Relaxed structures from a DFT study of interstitial C near the interface of SiO2 on the polar faces of 4H-SiC

They can include metastable forms and reference structures, such as a clean host or a free molecule. Learned potentials proposed many of the starting structures, and made any amorphous part.

A periodic cell (C92H8O63Si120, charge -1, net moment 1 μB), relaxed in HSE06:
283
Lattice="11.0972 0 0 -0.4268 11.089 0 -0.8096 0.6209 25.9901" pbc="T T T"
C 4.044 4.652 0.498
C 4.918 1.647 0.644
C 3.152 7.642 0.628
C 7.943 1.062 0.732
C 0.953 5.316 0.722
C 6.14 6.878 0.704
C 8.256 9.045 0.705
C 10.828 0.127 0.764
C 1.867 2.398 0.751
C 9.995 3.067 0.791
C 7.014 3.905 0.782
C 9.168 6.082 0.806
C 0.166 8.305 0.805
C 5.287 9.832 0.784
C 2.299 10.578 0.758
Si 3.609 2.917 1.225
Si 2.735 5.869 1.172
Si 5.719 5.144 1.298
Si 4.86 8.101 1.337
Si 1.878 8.836 1.346
Si 7.016 10.341 1.277
Si 1.435 0.679 1.374
Si 6.577 2.189 1.356
Si 0.589 3.595 1.386
Si 8.718 4.334 1.396
Si -0.242 6.6 1.439
Si 7.838 7.335 1.354
Si 9.964 9.515 1.382
Si 4.016 11.059 1.365
Si 9.611 1.38 1.5
C 3.599 2.926 3.14
C 2.734 5.864 3.117
C 1.437 0.688 3.241
C 6.572 2.163 3.236
C 5.71 5.125 3.193
C 7.862 7.331 3.232
C 4.864 8.086 3.214
C 1.89 8.824 3.228
C 7.017 10.325 3.191
C 4.011 11.056 3.24
C 9.577 1.403 3.328
C 0.598 3.628 3.256
C 8.716 4.37 3.263
C -0.237 6.588 3.287
C 9.983 9.536 3.257
Si 3.147 1.214 3.827
Si 5.287 3.4 3.84
Si 2.319 4.15 3.816
Si 4.432 6.355 3.826
Si 6.579 8.582 3.838
Si 6.154 0.439 3.865
Si 0.183 1.916 3.916
Si 8.275 2.646 3.893
Si 10.425 4.861 3.892
Si 7.42 5.607 3.857
Si 1.482 7.091 3.851
Si 9.567 7.819 3.891
Si 3.593 9.319 3.865
Si 0.603 10.046 3.876
Si 8.71 10.765 3.902
C 3.123 1.23 5.696
C 5.287 3.388 5.733
C 2.315 4.163 5.718
C 7.427 5.604 5.743
C 4.443 6.355 5.724
C 1.481 7.098 5.738
C 6.588 8.567 5.731
C 6.152 0.415 5.756
C 0.159 1.926 5.78
C 8.267 2.642 5.766
C 10.42 4.869 5.764
C 9.576 7.821 5.768
C 3.605 9.315 5.754
C 0.612 10.053 5.764
C 8.712 10.765 5.775
Si 3.968 11.083 6.311
Si 1.439 0.705 6.39
Si 9.546 1.409 6.391
Si 6.555 2.138 6.38
Si 3.576 2.93 6.377
Si 0.616 3.652 6.377
Si 8.709 4.367 6.374
Si 5.715 5.112 6.361
Si 2.748 5.874 6.386
Si -0.224 6.595 6.37
Si 7.861 7.33 6.37
Si 4.892 8.074 6.38
Si 1.904 8.822 6.387
Si 10.009 9.545 6.399
Si 7.009 10.269 6.406
C 4.112 0.25 8.097
C 8.719 4.352 8.246
C 5.73 5.075 8.237
C -0.206 6.596 8.241
C 7.884 7.313 8.243
C 1.35 0.735 8.267
C 9.514 1.4 8.258
C 6.541 2.102 8.252
C 3.551 3.002 8.263
C 0.615 3.66 8.251
C 2.751 5.902 8.28
C 4.945 7.975 8.261
C 1.931 8.833 8.267
C 10.055 9.534 8.277
C 7.124 10.224 8.281
Si 10.021 3.105 8.848
Si 6.985 3.825 8.836
Si 9.178 6.102 8.828
Si 7.828 0.885 8.933
Si 4.803 1.772 8.932
Si 1.876 2.437 8.916
Si 4.012 4.665 8.919
Si 1.056 5.368 8.909
Si 6.198 6.755 8.899
Si 3.222 7.612 8.933
Si 0.233 8.308 8.901
Si 8.382 9.015 8.912
Si 2.183 10.6 8.888
Si 10.371 11.289 8.91
Si 5.618 9.5 9.095
C 4.417 10.733 9.146
C 10.055 3.082 10.707
C 7.001 3.82 10.683
C 9.187 6.101 10.673
C 7.867 0.888 10.841
C 1.903 2.418 10.824
C 4.041 4.625 10.823
C 1.066 5.342 10.816
C 6.204 6.766 10.797
C 3.232 7.58 10.836
C 0.23 8.284 10.788
C 8.365 9.012 10.807
C 2.267 10.536 10.766
C -0.68 11.274 10.8
C 4.865 1.729 10.853
C 5.501 9.599 10.98
Si 8.74 4.34 11.093
Si 4.108 10.945 11.083
Si 1.468 0.682 11.409
Si 6.594 2.144 11.447
Si 5.787 5.053 11.398
Si -0.237 6.556 11.395
Si 7.911 7.274 11.397
Si 1.926 8.816 11.412
Si 10.057 9.53 11.402
Si 9.579 1.414 11.458
Si 3.594 2.916 11.511
Si 0.607 3.62 11.452
Si 2.778 5.855 11.456
Si 4.956 7.977 11.547
Si 7.107 10.23 11.517
C 8.748 4.324 12.816
C 1.485 0.673 13.262
C 5.828 5.054 13.282
C -0.266 6.52 13.295
C 7.923 7.251 13.295
C 1.902 8.79 13.284
C 10.044 9.546 13.273
C 9.597 1.443 13.438
C 6.628 2.155 13.377
C 0.572 3.619 13.406
C 2.796 5.848 13.363
C 7.072 10.265 13.388
C 4.044 10.952 13.352
C 3.583 2.912 13.462
C 4.942 8.008 13.466
Si 10.204 4.78 13.84
Si 7.649 5.418 13.796
Si 9.621 7.801 13.847
Si 6.157 0.397 13.943
Si 3.203 1.104 13.921
Si 8.361 2.862 13.869
Si 4.565 6.267 13.948
Si 1.441 7.071 13.888
Si 0.647 10.037 13.876
Si 0.243 1.865 13.99
Si 5.354 3.383 13.958
Si 2.256 4.181 14.037
Si 6.689 8.507 13.989
Si 3.586 9.23 14.012
Si 8.764 10.767 13.96
C 8.731 4.389 15.13
H 1.274 7.146 15.336
O 9.578 7.925 15.482
O 0.695 10.204 15.523
O 6.076 0.438 15.575
O 2.975 1.019 15.567
O 5.517 3.58 15.597
O 4.789 6.107 15.577
O 7.036 8.539 15.62
O 3.329 8.925 15.643
O 8.798 10.5 15.592
O 0.443 1.648 15.655
O 1.998 4.471 15.658
Si 8.534 8.987 16.134
Si 1.56 0.537 16.196
H 8.716 4.429 16.215
Si 5.185 4.856 16.527
Si 6.218 0.748 17.129
H 10.404 1.726 17.076
Si 2.409 5.116 17.089
O 2.461 6.729 17.096
Si 3.081 8.233 17.091
O 7.451 1.772 17.324
O 3.877 4.526 17.419
O 4.892 1.469 17.743
O 6.269 5.225 17.663
O 8.792 8.93 17.705
O 4.534 8.184 17.793
O 1.246 11.48 17.804
O 10.024 1.541 17.945
O 6.06 10.413 17.87
O 2.077 9.07 18.056
O 1.507 4.577 18.324
Si 8.611 2.147 18.375
O 8.719 3.767 18.517
Si 5.578 9.066 18.629
O 8.944 6.466 18.717
Si 8.396 7.977 18.935
Si 1.482 10.302 18.915
O 6.787 8.072 19.031
Si 4.545 2.205 19.144
O 2.983 2.588 19.29
Si 5.869 5.017 19.255
O 5.464 3.472 19.455
Si 8.687 5.06 19.488
Si 1.881 3.701 19.645
O 0.07 10.015 19.643
H 4.829 5.931 19.718
O 8.176 1.452 19.773
O 4.872 9.537 19.993
O 7.214 5.213 20.138
O 2.512 10.632 20.147
O 0.525 3.002 20.188
O 4.954 1.142 20.28
O 9.053 8.578 20.27
O 9.777 4.843 20.654
Si 4.057 10.744 20.66
Si -1.002 9.684 20.803
O 2.428 4.652 20.871
Si 8.672 1.154 21.271
Si -0.517 3.588 21.29
O 9.246 10.967 21.301
O 9.542 2.447 21.732
O 1.043 6.69 21.758
O -0.23 9.017 22.063
O 7.345 0.93 22.196
Si 1.648 5.24 22.169
O 4.515 10.669 22.215
O 0.411 4.208 22.486
Si 0.192 7.635 22.757
Si 5.613 11.532 23.053
O 9.963 6.802 23.214
O 2.528 5.498 23.501
O 5.206 1.579 23.815
O 1.143 7.92 24.041
O 8.817 4.475 24.115
O 4.119 3.714 24.235
O 9.733 2.047 24.33
O 5.062 6.014 24.312
O 3.921 8.205 24.279
O 6.658 8.267 24.293
O 2.354 10.129 24.336
O 8.695 10.391 24.346
O 6.153 10.673 24.298
O -0.018 11.275 24.34
O 2.618 1.596 24.368
Si 9.576 5.89 24.484
Si 3.672 5.187 24.609
Si 4.072 2.215 24.75
Si 5.302 7.533 24.831
Si 2.425 8.578 24.773
Si 7.298 9.691 24.845
Si 1.482 11.341 24.909
Si 9.612 11.645 24.898
Si 8.776 3.138 25.062
O 7.422 2.164 25.345
O -0.114 5.686 25.3
O 8.535 6.774 25.363
H 0.971 3.031 25.648
H 6.235 4.512 25.678
H -0.664 8.882 25.701
H 4.449 10.464 25.682

A periodic cell (C92H8O63Si120, charge -2), relaxed in HSE06:
283
Lattice="11.0972 0 0 -0.4268 11.089 0 -0.8096 0.6209 25.9901" pbc="T T T"
C 4.048 4.649 0.495
C 4.921 1.644 0.64
C 3.155 7.636 0.626
C 7.947 1.057 0.729
C 1.87 2.394 0.748
C 0.957 5.31 0.723
C 6.145 6.871 0.7
C 8.26 9.039 0.701
C 10.83 0.121 0.76
C 10 3.062 0.789
C 7.018 3.9 0.778
C 9.171 6.076 0.805
C 0.169 8.299 0.801
C 5.291 9.827 0.777
C 2.302 10.572 0.753
Si 3.611 2.913 1.226
Si 2.739 5.864 1.178
Si 5.723 5.138 1.302
Si 4.865 8.095 1.336
Si 1.88 8.831 1.347
Si 7.02 10.335 1.278
Si 1.437 0.674 1.373
Si 6.582 2.185 1.357
Si 0.594 3.59 1.391
Si 8.722 4.329 1.399
Si -0.239 6.594 1.442
Si 7.843 7.329 1.355
Si 9.969 9.508 1.383
Si 4.02 11.054 1.364
Si 9.615 1.374 1.501
C 3.603 2.923 3.133
C 2.738 5.858 3.117
C 1.437 0.682 3.233
C 6.576 2.159 3.231
C 5.714 5.12 3.192
C 7.866 7.325 3.229
C 4.87 8.079 3.207
C 1.892 8.818 3.222
C 7.023 10.319 3.183
C 4.014 11.052 3.232
C 9.581 1.397 3.324
C 0.603 3.622 3.257
C 8.721 4.365 3.261
C -0.234 6.582 3.286
C 9.987 9.53 3.254
Si 3.146 1.212 3.822
Si 5.289 3.393 3.845
Si 2.325 4.144 3.825
Si 4.436 6.351 3.83
Si 6.583 8.577 3.838
Si 6.159 0.433 3.864
Si 0.186 1.91 3.921
Si 8.279 2.64 3.895
Si 10.43 4.855 3.897
Si 7.424 5.601 3.861
Si 1.486 7.087 3.855
Si 9.571 7.814 3.894
Si 3.597 9.312 3.861
Si 0.608 10.042 3.88
Si 8.714 10.76 3.903
C 6.159 0.407 5.744
C 3.117 1.232 5.676
C 5.29 3.382 5.733
C 2.322 4.156 5.723
C 7.43 5.598 5.742
C 4.447 6.35 5.722
C 1.486 7.094 5.737
C 6.593 8.56 5.724
C 3.612 9.306 5.736
C 0.162 1.921 5.781
C 8.271 2.637 5.761
C 10.425 4.865 5.765
C 9.58 7.817 5.767
C 0.618 10.049 5.763
C 8.719 10.76 5.77
Si 3.962 11.085 6.299
Si 1.448 0.701 6.401
Si 9.549 1.404 6.396
Si 6.556 2.13 6.381
Si 3.584 2.914 6.399
Si 0.623 3.646 6.383
Si 8.712 4.36 6.377
Si 5.716 5.106 6.366
Si 2.754 5.868 6.393
Si -0.218 6.592 6.374
Si 7.864 7.326 6.372
Si 4.894 8.073 6.38
Si 1.916 8.822 6.39
Si 10.015 9.543 6.404
Si 7.015 10.264 6.405
C 4.067 0.261 8.025
C 6.554 2.103 8.239
C 8.72 4.348 8.246
C 5.731 5.078 8.239
C -0.203 6.594 8.242
C 7.888 7.307 8.242
C 1.345 0.731 8.274
C 9.509 1.394 8.261
C 3.568 2.987 8.281
C 0.619 3.655 8.254
C 2.758 5.901 8.283
C 4.95 7.986 8.256
C 1.936 8.822 8.265
C 10.06 9.53 8.278
C 7.136 10.208 8.268
Si 10.021 3.098 8.846
Si 6.98 3.819 8.832
Si 9.18 6.098 8.827
Si 7.809 0.873 8.926
Si 4.838 1.677 8.922
Si 1.889 2.429 8.917
Si 4.013 4.651 8.92
Si 1.061 5.365 8.908
Si 6.195 6.764 8.895
Si 3.229 7.619 8.93
Si 0.241 8.309 8.901
Si 8.382 9.011 8.907
Si 2.222 10.596 8.86
Si 10.373 11.29 8.91
Si 5.589 9.546 9.079
C 4.452 10.807 9.124
C 10.05 3.084 10.707
C 6.995 3.823 10.681
C 9.184 6.103 10.673
C 7.857 0.891 10.838
C 1.897 2.422 10.829
C 4.036 4.633 10.828
C 1.063 5.346 10.816
C 6.199 6.774 10.796
C 3.228 7.589 10.835
C 0.227 8.287 10.789
C 8.36 9.016 10.806
C 2.25 10.544 10.757
C -0.687 11.277 10.803
C 4.851 1.744 10.868
C 5.491 9.615 10.97
Si 4.101 10.954 10.974
Si 8.733 4.341 11.089
Si 1.465 0.685 11.41
Si 6.576 2.143 11.443
Si 0.603 3.622 11.449
Si 5.782 5.058 11.393
Si -0.239 6.561 11.391
Si 7.906 7.28 11.392
Si 1.925 8.831 11.408
Si 10.053 9.534 11.4
Si 9.569 1.415 11.45
Si 3.589 2.92 11.514
Si 2.776 5.862 11.452
Si 4.949 7.994 11.539
Si 7.096 10.237 11.51
C 8.743 4.327 12.814
C 1.48 0.679 13.27
C 5.824 5.059 13.284
C -0.27 6.524 13.295
C 7.918 7.255 13.294
C 1.899 8.797 13.286
C 10.04 9.55 13.275
C 9.588 1.447 13.435
C 6.621 2.158 13.379
C 0.566 3.623 13.409
C 2.79 5.853 13.363
C 7.066 10.268 13.386
C 4.035 10.955 13.427
C 3.575 2.92 13.473
C 4.937 8.015 13.466
Si 10.199 4.784 13.836
Si 7.644 5.422 13.792
Si 9.617 7.805 13.844
Si 6.148 0.398 13.95
Si 3.2 1.109 13.937
Si 8.352 2.865 13.864
Si 4.559 6.274 13.943
Si 1.439 7.078 13.885
Si 0.644 10.043 13.876
Si 0.232 1.868 13.987
Si 5.348 3.385 13.954
Si 2.252 4.185 14.035
Si 6.683 8.513 13.983
Si 3.583 9.242 14.019
Si 8.757 10.77 13.955
C 8.726 4.394 15.128
H 1.274 7.146 15.335
O 9.572 7.926 15.482
O 0.694 10.209 15.528
O 6.126 0.447 15.589
O 2.949 1.06 15.589
O 5.515 3.584 15.599
O 4.775 6.11 15.578
O 7.03 8.542 15.621
O 8.795 10.503 15.592
O 0.412 1.648 15.66
O 1.992 4.479 15.662
O 3.317 8.909 15.653
Si 8.528 8.991 16.126
Si 1.541 0.548 16.197
H 8.712 4.437 16.213
Si 5.178 4.859 16.521
Si 6.224 0.757 17.138
H 10.395 1.721 17.064
Si 2.405 5.116 17.089
O 2.452 6.727 17.123
Si 3.074 8.23 17.098
O 7.444 1.792 17.354
O 3.875 4.528 17.425
O 4.889 1.472 17.744
O 6.264 5.229 17.662
O 8.785 8.935 17.702
O 4.527 8.188 17.804
O 1.229 11.483 17.809
O 10.026 1.553 17.944
O 6.057 10.424 17.892
O 2.074 9.071 18.07
O 1.504 4.571 18.326
Si 8.619 2.158 18.385
O 8.729 3.777 18.533
Si 5.572 9.072 18.636
O 8.944 6.477 18.731
Si 8.39 7.989 18.935
Si 1.478 10.309 18.916
O 6.782 8.078 19.039
Si 4.544 2.208 19.143
O 2.98 2.586 19.299
Si 5.864 5.021 19.25
O 5.458 3.478 19.461
Si 8.685 5.071 19.499
Si 1.879 3.701 19.647
H 4.826 5.936 19.717
O 0.07 10.019 19.654
O 8.192 1.459 19.784
O 4.865 9.537 20.003
O 7.207 5.219 20.139
O 2.509 10.644 20.149
O 0.52 3.009 20.195
O 4.958 1.146 20.279
O 9.043 8.594 20.272
O 9.771 4.854 20.67
Si 4.055 10.751 20.662
Si 10.094 9.688 20.81
O 2.429 4.652 20.873
Si 8.678 1.161 21.282
Si -0.519 3.598 21.298
O 9.253 10.975 21.317
O 9.543 2.456 21.744
O 1.044 6.691 21.756
O -0.235 9.012 22.067
O 7.347 0.935 22.2
Si 1.652 5.244 22.171
O 4.513 10.679 22.218
O 0.415 4.214 22.492
Si 0.192 7.632 22.76
Si 5.615 11.535 23.057
O 9.964 6.796 23.214
O 2.533 5.505 23.499
O 5.212 1.584 23.818
O 1.145 7.916 24.039
O 8.826 4.467 24.112
O 4.108 3.71 24.226
O 9.739 2.041 24.328
O 5.066 6.008 24.306
O 3.923 8.197 24.276
O 6.659 8.264 24.287
O 2.355 10.121 24.331
O 8.696 10.387 24.34
O 6.156 10.668 24.293
O -0.015 11.268 24.335
O 2.623 1.586 24.361
Si 9.579 5.884 24.486
Si 3.674 5.185 24.612
Si 4.072 2.213 24.752
Si 5.305 7.527 24.831
Si 2.428 8.572 24.775
Si 7.301 9.687 24.844
Si 1.485 11.333 24.909
Si 9.616 11.638 24.898
Si 8.783 3.132 25.064
O 7.429 2.159 25.34
O -0.109 5.685 25.299
O 8.534 6.765 25.359
H 0.972 3.029 25.645
H 6.241 4.509 25.675
H -0.663 8.874 25.697
H 4.452 10.458 25.676

A periodic cell (C92H8O63Si120, charge -2), relaxed in HSE06:
283
Lattice="11.0972 0 0 -0.4268 11.089 0 -0.8096 0.6209 25.9901" pbc="T T T"
C 4.059 4.618 0.493
C 4.934 1.621 0.641
C 3.166 7.609 0.622
C 7.965 1.03 0.724
C 0.966 5.282 0.712
C 6.155 6.847 0.692
C 8.273 9.014 0.696
C 10.85 0.097 0.767
C 1.885 2.365 0.756
C 10.015 3.036 0.787
C 7.038 3.87 0.759
C 9.182 6.051 0.801
C 0.181 8.274 0.802
C 5.305 9.802 0.773
C 2.317 10.545 0.757
Si 3.625 2.882 1.235
Si 2.744 5.833 1.164
Si 6.601 2.159 1.349
Si 5.742 5.107 1.28
Si 7.853 7.304 1.349
Si 4.875 8.071 1.332
Si 1.893 8.803 1.349
Si 7.034 10.312 1.271
Si 1.459 0.647 1.386
Si 0.606 3.563 1.39
Si 8.737 4.303 1.394
Si -0.227 6.567 1.438
Si 9.981 9.483 1.383
Si 4.035 11.029 1.362
Si 9.631 1.349 1.503
C 3.618 2.882 3.148
C 2.738 5.82 3.092
C 6.598 2.133 3.224
C 5.735 5.081 3.161
C 7.877 7.301 3.219
C 4.876 8.05 3.203
C 1.905 8.791 3.225
C 7.036 10.301 3.175
C 4.037 11.024 3.229
C 1.467 0.652 3.254
C 9.602 1.373 3.329
C 0.615 3.591 3.257
C 8.736 4.34 3.257
C -0.222 6.556 3.282
C 9.998 9.506 3.253
Si 5.309 3.363 3.835
Si 2.337 4.108 3.819
Si 4.441 6.295 3.782
Si 6.597 8.56 3.824
Si 6.173 0.414 3.859
Si 3.183 1.164 3.857
Si 0.211 1.879 3.925
Si 8.298 2.618 3.895
Si 10.444 4.829 3.896
Si 7.434 5.578 3.85
Si 1.5 7.055 3.851
Si 9.581 7.789 3.89
Si 3.608 9.296 3.865
Si 0.618 10.011 3.885
Si 8.725 10.735 3.903
C 4.438 6.261 5.635
C 6.176 0.407 5.738
C 3.181 1.161 5.744
C 5.312 3.345 5.72
C 2.333 4.107 5.715
C 7.437 5.581 5.733
C 1.497 7.061 5.735
C 6.594 8.561 5.701
C 3.618 9.298 5.747
C 0.202 1.881 5.789
C 8.299 2.621 5.767
C 10.442 4.838 5.765
C 9.584 7.795 5.761
C 0.621 10.017 5.766
C 8.723 10.743 5.772
Si 5.722 5.072 6.347
Si 4.875 7.975 6.268
Si 1.486 0.652 6.412
Si 9.583 1.384 6.39
Si 6.588 2.12 6.385
Si 3.606 2.884 6.383
Si 0.638 3.614 6.384
Si 8.726 4.354 6.378
Si 2.76 5.825 6.39
Si -0.212 6.571 6.375
Si 7.854 7.322 6.356
Si 1.92 8.786 6.391
Si 10.009 9.52 6.406
Si 7.008 10.27 6.4
Si 4.047 11.03 6.394
C 4.814 7.566 7.992
C 8.737 4.356 8.248
C 5.745 4.98 8.211
C -0.217 6.58 8.243
C 7.854 7.335 8.218
C 1.493 0.657 8.295
C 9.603 1.403 8.254
C 6.602 2.106 8.263
C 3.59 2.919 8.273
C 0.629 3.609 8.253
C 2.69 5.795 8.272
C 1.91 8.804 8.254
C 9.999 9.531 8.284
C 7.059 10.345 8.274
C 4.027 11.164 8.261
Si 7.006 3.816 8.837
Si 9.157 6.127 8.822
Si 6.172 6.702 8.812
Si 7.921 0.941 8.923
Si 4.866 1.735 8.94
Si 1.906 2.397 8.922
Si 10.046 3.109 8.851
Si 4.012 4.626 8.907
Si 1.033 5.322 8.913
Si 3.182 7.551 8.893
Si 0.206 8.306 8.895
Si 8.261 9.052 8.914
Si 2.386 10.512 8.923
Si -0.651 11.262 8.909
C 4.822 8.552 9.081
Si 5.37 10.156 9.071
C 10.056 3.108 10.71
C 6.987 3.851 10.686
C 9.16 6.137 10.668
C 6.189 6.776 10.72
C 7.911 0.958 10.837
C 1.906 2.417 10.83
C 4.028 4.628 10.822
C 1.037 5.336 10.822
C 3.111 7.515 10.82
C 0.189 8.31 10.786
C 8.275 9.065 10.809
C 2.352 10.532 10.816
C -0.662 11.283 10.801
C 4.869 1.711 10.876
Si 4.895 8.162 10.897
C 5.36 10.02 10.965
Si 8.73 4.371 11.087
Si 1.484 0.678 11.409
Si 5.764 5.105 11.389
Si -0.258 6.571 11.386
Si 7.851 7.306 11.377
Si 1.911 8.791 11.416
Si 10.007 9.549 11.392
Si 9.603 1.448 11.458
Si 6.61 2.182 11.452
Si 3.595 2.938 11.502
Si 0.602 3.63 11.457
Si 2.751 5.848 11.475
Si 7.053 10.338 11.517
Si 4.015 11.076 11.553
C 8.741 4.355 12.811
C 1.478 0.696 13.275
C 5.814 5.1 13.276
C -0.284 6.547 13.289
C 7.892 7.288 13.282
C 1.886 8.811 13.297
C 10.021 9.574 13.265
C 9.59 1.473 13.437
C 6.622 2.196 13.387
C 0.566 3.642 13.417
C 2.783 5.868 13.376
C 7.05 10.312 13.392
C 3.577 2.946 13.47
C 4.927 8.093 13.51
C 4.004 11.024 13.461
Si 10.194 4.813 13.835
Si 7.633 5.459 13.779
Si 9.592 7.826 13.831
Si 8.357 2.9 13.868
Si 4.565 6.362 13.917
Si 1.427 7.088 13.887
Si 0.629 10.054 13.879
Si 6.172 0.449 13.979
Si 3.157 1.178 13.988
Si 0.224 1.892 13.994
Si 5.346 3.436 13.956
Si 2.25 4.22 14.045
Si 6.631 8.54 13.979
Si 3.583 9.215 14.04
Si 8.749 10.795 13.955
C 8.72 4.426 15.125
H 1.251 7.148 15.336
O 9.571 7.952 15.47
O 0.667 10.231 15.53
O 6.069 0.479 15.604
O 2.926 1.088 15.624
O 5.507 3.606 15.6
O 4.758 6.125 15.565
O 7.037 8.582 15.619
O 8.798 10.534 15.591
O 0.401 1.667 15.666
O 1.987 4.481 15.675
O 3.253 9 15.683
Si 8.528 9.016 16.121
Si 1.512 0.558 16.217
H 8.705 4.467 16.21
Si 5.169 4.893 16.514
H 10.377 1.748 17.061
Si 2.403 5.141 17.092
O 2.443 6.754 17.112
Si 3.052 8.263 17.105
Si 6.21 0.781 17.154
O 7.435 1.811 17.352
O 3.872 4.557 17.431
O 6.257 5.249 17.66
O 8.793 8.954 17.698
O 4.878 1.492 17.764
O 4.516 8.216 17.791
O 1.207 11.488 17.825
O 10.016 1.576 17.942
O 6.056 10.446 17.89
O 2.057 9.076 18.105
O 1.5 4.603 18.332
Si 8.608 2.176 18.389
O 8.714 3.794 18.542
Si 5.564 9.091 18.625
O 8.937 6.495 18.732
Si 8.384 8.009 18.927
Si 1.464 10.32 18.938
O 6.774 8.098 19.024
Si 4.53 2.232 19.159
Si 5.85 5.047 19.246
O 2.964 2.602 19.298
O 5.443 3.503 19.471
Si 8.671 5.092 19.503
Si 1.868 3.723 19.645
H 4.814 5.964 19.71
O 0.058 10.033 19.676
O 8.186 1.466 19.785
O 4.855 9.561 19.99
O 7.192 5.245 20.139
O 0.505 3.034 20.188
O 2.498 10.665 20.166
O 4.941 1.171 20.299
O 9.024 8.611 20.273
O 9.754 4.873 20.678
Si 4.047 10.767 20.667
Si 10.078 9.694 20.824
O 2.427 4.66 20.877
Si 8.673 1.172 21.285
Si -0.531 3.616 21.297
O 9.246 10.986 21.331
O 9.535 2.471 21.743
O 1.046 6.697 21.759
O -0.255 9.008 22.078
O 7.344 0.942 22.202
Si 1.65 5.248 22.175
O 4.516 10.678 22.218
O 0.408 4.223 22.491
Si 0.185 7.628 22.764
Si 5.622 11.526 23.06
O 9.964 6.78 23.213
O 2.533 5.5 23.504
O 5.224 1.567 23.834
O 1.14 7.91 24.043
O 8.833 4.441 24.108
O 4.099 3.687 24.214
O 9.765 2.018 24.328
O 5.072 5.983 24.304
O 3.928 8.169 24.268
O 6.667 8.242 24.281
O 2.375 10.102 24.333
O 8.708 10.367 24.343
O 6.168 10.645 24.284
O -0.001 11.235 24.34
O 2.628 1.563 24.366
Si 9.584 5.859 24.48
Si 3.676 5.163 24.609
Si 4.075 2.195 24.755
Si 5.313 7.503 24.824
Si 2.436 8.55 24.773
Si 7.311 9.664 24.84
Si 1.498 11.307 24.913
Si 9.632 11.614 24.902
Si 8.802 3.105 25.061
O 7.454 2.125 25.337
O -0.106 5.654 25.291
O 8.54 6.739 25.356
H 0.99 2.995 25.653
H 6.271 4.471 25.657
H -0.648 8.851 25.698
H 4.464 10.435 25.671
